Monoclinic Ge2Bi3SbSe8 from first principles

Ge2Bi3SbSe8 was built from GeBi2Se4 (R3m; itself a constructed crystal) by replacing 25% of the Bi by Sb in an ordered pattern.

Method
The geometry is from r2SCAN+rVV10 (VASP, 500 eV cutoff) under symmetry constraints. Single-point runs followed with the hybrid HSE06 (VASP), GLLB-SC (GPAW) and the hybrid HSE03 (VASP).

Computing times, on virtual CPUs of a shared AMD EPYC server
Method | k-points | One run
r2SCAN+rVV10 (VASP) | 7×4×2 | not given
GLLB-SC (GPAW) | 7×4×2 | 5.9 min on 2 CPUs
HSE06 (VASP) | 4×2×1 | not given
HSE03 (VASP) | 4×2×1 | not given
One run is the wall time to compute the 14-atom cell from scratch, at fixed geometry with those k-points, plus any analysis of its bands, orbitals and charges, which differs between methods.

Spin-orbit coupling is left out of the properties listed below, though the crystal holds Bi and Sb. HSE03 is the screened hybrid HSE with about the range that was first printed for it, which is shorter than HSE06's.

Structure
Monoclinic, Pm (No. 6), with a = 7.014 Å, b = 4.050 Å, c = 13.529 Å, β = 100.0°
Ge 1b (0.070, 1/2, 0.7123), 1a (0.573, 0, 0.7135)
Se 1a (0.139, 0, 0.4126), 1b (0.635, 1/2, 0.4101), 1a (0.285, 0, 0.8778), 1b (0.799, 1/2, 0.8779), 1a (0.716, 0, 0.1414), 1b (0.209, 1/2, 0.1381), 1a (0.871, 0, 0.6195), 1b (0.376, 1/2, 0.6209)
Sb 1a (0.000, 0, 0.9934)
Bi 1b (0.500, 1/2, 0.0021), 1b (0.931, 1/2, 0.2951), 1a (0.429, 0, 0.2879)

Ge has 6 Se at 2.63 to 3.25 Å; Bi has 6 Se at 2.81 to 3.12 Å; Sb has 6 Se at 2.74 to 3.06 Å.

Properties
Band gap (eV): r2SCAN+rVV10 gives 0.30, HSE06 gives 0.43, GLLB-SC gives 0.43, HSE03 gives 0.38
Formation energy (eV/atom): r2SCAN+rVV10 gives −0.306
Volume per atom (Å³): r2SCAN+rVV10 gives 27.04
Harmonic-mean electron mass (m_e): r2SCAN+rVV10 gives 0.697
Harmonic-mean hole mass (m_e): r2SCAN+rVV10 gives 0.34

In r2SCAN+rVV10 the gap is indirect; the valence edge is mainly Se p; the conduction edge is mainly Se p and Bi p.